Relaxed point defects in Zn4Se3S (R3m)

Each is one defect in a periodic cell, named by the atoms that it adds and removes. Nearby atoms may have rearranged, and its site needn't be the most stable one. Unless it was free, the lattice is the bulk crystal's, which may come from another functional.

One interstitial Ne atom (NeS16Se48Zn64), relaxed in r2SCAN:
129
Lattice="-15.8289 0 0 -7.9145 -13.7082 0 -7.9145 4.5694 12.9302" pbc="T T T"
Zn -13.849 -10.278 0
Zn -9.894 -10.278 0
Zn -15.828 -6.852 0
Zn -7.916 -6.851 0
Zn -13.851 -3.425 0
Zn -9.894 -3.425 -0.001
S -21.807 -10.257 2.309
S -17.765 -10.258 2.308
S -13.839 -10.276 2.332
S -9.902 -10.276 2.332
S -11.869 -6.852 2.331
S -19.785 -6.801 2.318
S -15.818 -6.846 2.332
S -7.922 -6.845 2.332
S -17.811 -3.424 2.327
S -13.852 -3.437 2.332
S -9.89 -3.435 2.331
S -5.93 -3.422 2.328
S -15.875 -0.026 2.32
S -11.873 -0.048 2.31
S -7.868 -0.025 2.319
S -3.956 -0.003 2.327
Zn -21.851 -12.611 3.009
Zn -17.72 -12.611 3.008
Zn -13.826 -12.554 3.037
Zn -9.915 -12.553 3.038
Zn -15.811 -9.128 3.026
Zn -11.868 -9.127 3.038
Zn -7.928 -9.126 3.026
Zn -19.783 -9.038 3.007
Zn -17.787 -5.694 3.036
Zn -13.841 -5.711 3.038
Zn -9.895 -5.709 3.039
Zn -5.953 -5.692 3.036
Zn -15.832 -2.308 3.038
Zn -11.871 -2.3 3.026
Zn -7.908 -2.307 3.038
Zn -3.953 -2.279 3.041
Ne -19.787 -11.421 3.834
Se -23.745 -9.138 5.487
Se -19.784 -9.099 5.515
Se -15.826 -9.138 5.487
Se -11.871 -9.136 5.49
Se -21.768 -5.705 5.488
Se -17.802 -5.705 5.489
Se -13.847 -5.713 5.491
Se -9.896 -5.713 5.491
Se -19.786 -2.284 5.492
Se -15.831 -2.29 5.49
Se -11.872 -2.286 5.487
Se -7.911 -2.291 5.489
Se -17.814 1.143 5.49
Se -13.878 1.128 5.517
Se -9.862 1.127 5.515
Se -5.928 1.143 5.489
Zn -23.754 -11.422 6.342
Zn -15.817 -11.422 6.343
Zn -11.872 -11.418 6.338
Zn -21.771 -7.984 6.342
Zn -17.798 -7.983 6.344
Zn -13.851 -7.996 6.338
Zn -9.891 -7.996 6.338
Zn -19.786 -4.568 6.336
Zn -15.825 -4.569 6.338
Zn -11.872 -4.565 6.338
Zn -7.918 -4.57 6.338
Zn -17.807 -1.14 6.336
Zn -13.855 -1.148 6.342
Zn -9.889 -1.149 6.341
Zn -5.937 -1.14 6.335
Zn -19.781 -11.413 6.413
Se -25.724 -7.994 8.784
Se -21.767 -7.991 8.786
Se -17.802 -7.991 8.787
Se -13.847 -7.995 8.784
Se -23.743 -4.569 8.783
Se -19.785 -4.568 8.782
Se -15.828 -4.569 8.783
Se -11.871 -4.572 8.784
Se -21.764 -1.142 8.782
Se -17.807 -1.141 8.782
Se -13.852 -1.147 8.786
Se -9.891 -1.147 8.785
Se -19.786 2.286 8.783
Se -15.835 2.287 8.786
Se -11.87 2.287 8.827
Se -7.908 2.286 8.787
Zn -25.725 -10.276 9.628
Zn -21.78 -10.269 9.632
Zn -17.792 -10.269 9.634
Zn -13.848 -10.276 9.629
Zn -23.746 -6.851 9.628
Zn -15.824 -6.85 9.629
Zn -11.871 -6.851 9.637
Zn -19.785 -6.85 9.627
Zn -21.765 -3.424 9.628
Zn -17.806 -3.424 9.628
Zn -13.849 -3.427 9.628
Zn -9.894 -3.428 9.628
Zn -19.786 0.003 9.628
Zn -15.829 0.003 9.627
Zn -11.871 -0.014 9.631
Zn -7.914 0.002 9.627
Se -27.7 -6.854 12.085
Se -23.739 -6.854 12.072
Se -19.786 -6.851 12.074
Se -15.832 -6.853 12.073
Se -25.721 -3.422 12.072
Se -21.764 -3.426 12.075
Se -17.808 -3.426 12.075
Se -13.852 -3.422 12.072
Se -23.742 -0.001 12.074
Se -19.787 0.001 12.075
Se -15.831 0 12.074
Se -11.871 0.005 12.075
Se -21.767 3.425 12.073
Se -17.806 3.425 12.072
Se -13.848 3.426 12.076
Se -9.896 3.427 12.077
Zn -23.741 -9.139 12.916
Zn -19.787 -9.132 12.926
Zn -15.832 -9.137 12.918
Zn -25.714 -5.705 12.923
Zn -13.857 -5.703 12.925
Zn -19.786 -2.282 12.929
Zn -11.872 -2.277 12.915
Zn -13.854 1.143 12.926
Zn -9.89 1.144 12.926
Zn -19.787 4.563 12.927
